Relaxed structures from a DFT study of Cd on In's site next to O on P's site in InP (F-43m)

They can include metastable forms, forms that only their symmetry keeps from distorting, and reference structures, such as a clean host or a free molecule. Many lattices were held, and may come from another functional. Learned potentials proposed many of the starting structures, and made any amorphous part.

A supercell with the defect (1 Cd, 31 In, 1 O and 31 P atoms), relaxed in r2SCAN:
64
Lattice="0 0 11.8134 0 11.8135 0 -11.8135 0 0" pbc="T T T"
In -5.907 0.003 0
In -0.009 5.902 0.005
In -8.873 8.85 0.022
P -10.334 1.466 1.473
P -4.429 1.477 1.477
P -7.397 4.447 1.46
P -1.481 4.426 1.481
P -10.341 7.376 1.499
P -4.44 7.383 1.473
P -7.384 10.334 1.478
P -1.454 10.324 1.457
In -11.806 2.957 2.95
In -5.929 2.961 2.945
In -2.944 11.795 2.941
In -8.855 0.007 2.957
In -8.852 5.936 2.994
In -2.954 5.915 2.953
In -11.787 8.866 2.995
In -5.9 8.871 2.956
P -7.415 1.49 4.417
P -1.477 1.482 4.427
P -10.334 4.435 4.441
P -4.428 4.43 4.43
P -1.473 7.383 4.443
P -4.413 10.311 4.415
P -7.379 7.454 4.504
P -10.268 10.338 4.503
Cd -5.727 0.184 5.723
In -0.003 0.008 5.899
In -8.855 2.95 5.9
In -2.945 2.967 5.927
In -11.791 5.931 5.908
In -5.907 5.907 5.904
In -2.958 8.873 5.899
In -8.759 8.964 6.1
P -10.269 1.404 7.382
P -4.414 1.491 7.409
P -7.384 4.429 7.386
P -1.454 4.45 7.398
P -10.314 7.403 7.413
P -4.501 7.452 7.38
P -1.474 10.336 7.384
O -7.62 10.09 7.63
In -2.958 0.007 8.847
In -5.9 2.95 8.849
In -6.098 8.959 8.761
In -8.759 11.62 8.756
In -11.787 2.911 8.855
In -8.873 5.885 8.871
In -2.996 5.935 8.852
In -0.021 8.85 8.87
P -7.379 1.403 10.266
P -1.473 1.464 10.337
P -10.341 4.409 10.345
P -4.44 4.433 10.337
P -7.413 7.403 10.318
P -1.496 7.378 10.342
P -10.314 10.308 10.317
P -4.501 10.341 10.268
In -11.791 -0.001 11.789
In -8.852 2.912 11.784
In -2.955 2.954 11.805
In -5.912 5.928 11.791
In -2.995 8.869 11.785

A supercell with the defect (1 Cd, 31 In, 1 O and 31 P atoms), relaxed in HSE06:
64
Lattice="0 0 11.8134 0 11.8135 0 -11.8135 0 0" pbc="T T T"
In -0.008 5.901 0.005
In -8.874 8.847 0.026
P -10.333 1.465 1.473
P -4.426 1.478 1.474
P -1.481 4.427 1.48
P -7.398 4.452 1.455
P -10.342 7.374 1.501
P -4.441 7.385 1.473
P -7.384 10.336 1.476
P -1.452 10.322 1.454
In -11.805 2.959 2.948
In -5.926 2.972 2.934
In -2.936 11.794 2.933
In -8.853 0.006 2.957
In -8.849 5.938 2.997
In -2.954 5.918 2.952
In -11.786 8.867 2.996
In -5.902 8.873 2.956
P -7.415 1.508 4.399
P -1.475 1.482 4.424
P -10.334 4.435 4.442
P -4.426 4.433 4.429
P -1.473 7.385 4.443
P -4.401 10.309 4.402
P -7.381 7.458 4.509
P -10.265 10.335 4.506
Cd -5.681 0.233 5.674
In 0.001 0.009 5.897
In -8.854 2.95 5.901
In -2.936 2.974 5.926
In -11.793 5.93 5.908
In -5.904 5.909 5.904
In -2.958 8.875 5.901
In -8.771 8.951 6.116
P -10.265 1.4 7.385
P -4.401 1.505 7.411
P -7.384 4.431 7.384
P -1.452 4.453 7.399
P -10.323 7.395 7.421
P -4.504 7.456 7.382
P -1.473 10.338 7.383
O -7.658 10.052 7.669
In -2.958 0.006 8.846
In -5.902 2.95 8.847
In -6.112 8.947 8.774
In -8.771 11.605 8.769
In -11.785 2.91 8.853
In -8.873 5.88 8.874
In -2.997 5.935 8.851
In -0.028 8.849 8.872
P -7.381 1.399 10.263
P -1.473 1.464 10.336
P -10.342 4.405 10.346
P -4.441 4.433 10.335
P -7.418 7.393 10.327
P -1.5 7.376 10.344
P -10.323 10.3 10.326
P -4.504 10.339 10.264
In -11.792 0 11.791
In -5.905 0.004 11.811
In -8.849 2.91 11.784
In -2.953 2.956 11.803
In -5.909 5.927 11.793
In -2.997 8.87 11.784

A supercell with the defect (1 Cd, 31 In, 1 O and 31 P atoms), relaxed in PBEsol:
64
Lattice="0 0 11.8134 0 11.8135 0 -11.8135 0 0" pbc="T T T"
In -5.906 0.004 0
In -0.01 5.902 0.005
In -8.874 8.848 0.027
P -10.333 1.466 1.473
P -4.426 1.477 1.476
P -1.481 4.426 1.481
P -7.398 4.45 1.458
P -10.343 7.374 1.501
P -4.44 7.385 1.474
P -7.384 10.335 1.478
P -1.453 10.322 1.454
In -11.805 2.958 2.949
In -5.927 2.968 2.939
In -2.939 11.793 2.936
In -8.854 0.007 2.957
In -8.85 5.938 2.997
In -2.953 5.917 2.953
In -11.786 8.867 2.997
In -5.901 8.872 2.957
P -7.411 1.497 4.41
P -1.477 1.482 4.424
P -10.333 4.434 4.441
P -4.426 4.431 4.429
P -1.474 7.386 4.444
P -4.41 10.315 4.411
P -7.38 7.456 4.507
P -10.267 10.337 4.504
Cd -5.684 0.229 5.677
In 0 0.01 5.898
In -8.854 2.95 5.9
In -2.939 2.97 5.927
In -11.792 5.931 5.906
In -5.906 5.907 5.903
In -2.958 8.876 5.901
In -8.768 8.956 6.112
P -10.266 1.402 7.384
P -4.41 1.496 7.405
P -7.384 4.429 7.385
P -1.453 4.452 7.398
P -10.321 7.395 7.42
P -4.504 7.455 7.379
P -1.471 10.337 7.383
O -7.638 10.07 7.65
In -2.958 0.006 8.844
In -5.901 2.95 8.848
In -2.998 5.937 8.85
In -6.109 8.95 8.77
In -8.767 11.609 8.766
In -11.787 2.909 8.853
In -8.874 5.879 8.873
In -0.026 8.848 8.873
P -7.38 1.401 10.265
P -1.474 1.463 10.335
P -10.344 4.406 10.346
P -4.44 4.432 10.336
P -7.419 7.394 10.326
P -1.5 7.376 10.344
P -10.321 10.301 10.325
P -4.504 10.341 10.265
In -11.791 0.001 11.789
In -8.85 2.911 11.783
In -2.953 2.954 11.804
In -5.91 5.927 11.793
In -2.998 8.871 11.783

A supercell with the defect (1 Cd, 31 In, 1 O and 31 P atoms), relaxed in RPBE:
64
Lattice="0 0 11.8134 0 11.8135 0 -11.8135 0 0" pbc="T T T"
In -5.906 0.003 0.011
In -0.008 5.902 0.004
In -8.87 8.856 0.013
P -10.336 1.47 1.469
P -4.428 1.475 1.488
P -7.387 4.441 1.466
P -1.483 4.427 1.479
P -10.337 7.378 1.491
P -4.435 7.382 1.471
P -7.386 10.332 1.482
P -1.459 10.329 1.463
In 0.001 2.956 2.948
In -8.86 0.012 2.954
In -5.935 2.941 2.968
In -8.848 5.936 2.987
In -2.959 5.91 2.955
In -11.789 8.864 2.988
In -5.894 8.867 2.955
In -2.962 11.785 2.963
P -7.414 1.464 4.442
P -1.483 1.479 4.428
P -10.337 4.437 4.434
P -4.429 4.422 4.435
P -1.473 7.381 4.439
P -4.44 10.312 4.441
P -7.374 7.446 4.496
P -10.276 10.338 4.493
Cd -5.844 0.068 5.839
In -0.006 0.007 5.899
In -2.963 2.945 5.935
In -8.859 2.954 5.892
In -11.788 5.934 5.908
In -5.906 5.902 5.906
In -2.956 8.871 5.894
In -8.746 8.974 6.07
P -10.275 1.414 7.379
P -4.44 1.466 7.408
P -7.386 4.425 7.387
P -1.46 4.445 7.391
P -10.301 7.417 7.401
P -4.493 7.448 7.378
P -1.476 10.336 7.384
O -7.539 10.171 7.551
In -8.747 11.652 8.746
In -2.956 0.013 8.849
In -2.99 5.935 8.849
In -6.069 8.973 8.753
In -11.789 2.918 8.854
In -5.895 2.952 8.852
In -8.869 5.893 8.865
In -0.015 8.855 8.863
P -7.373 1.41 10.275
P -1.472 1.468 10.339
P -10.337 4.414 10.342
P -4.436 4.436 10.338
P -7.404 7.416 10.305
P -1.489 7.381 10.339
P -10.302 10.319 10.301
P -4.492 10.346 10.276
In -8.847 2.919 11.785
In -2.96 2.952 11.809
In -5.914 5.932 11.789
In -2.988 8.871 11.785
In -11.789 11.811 11.785
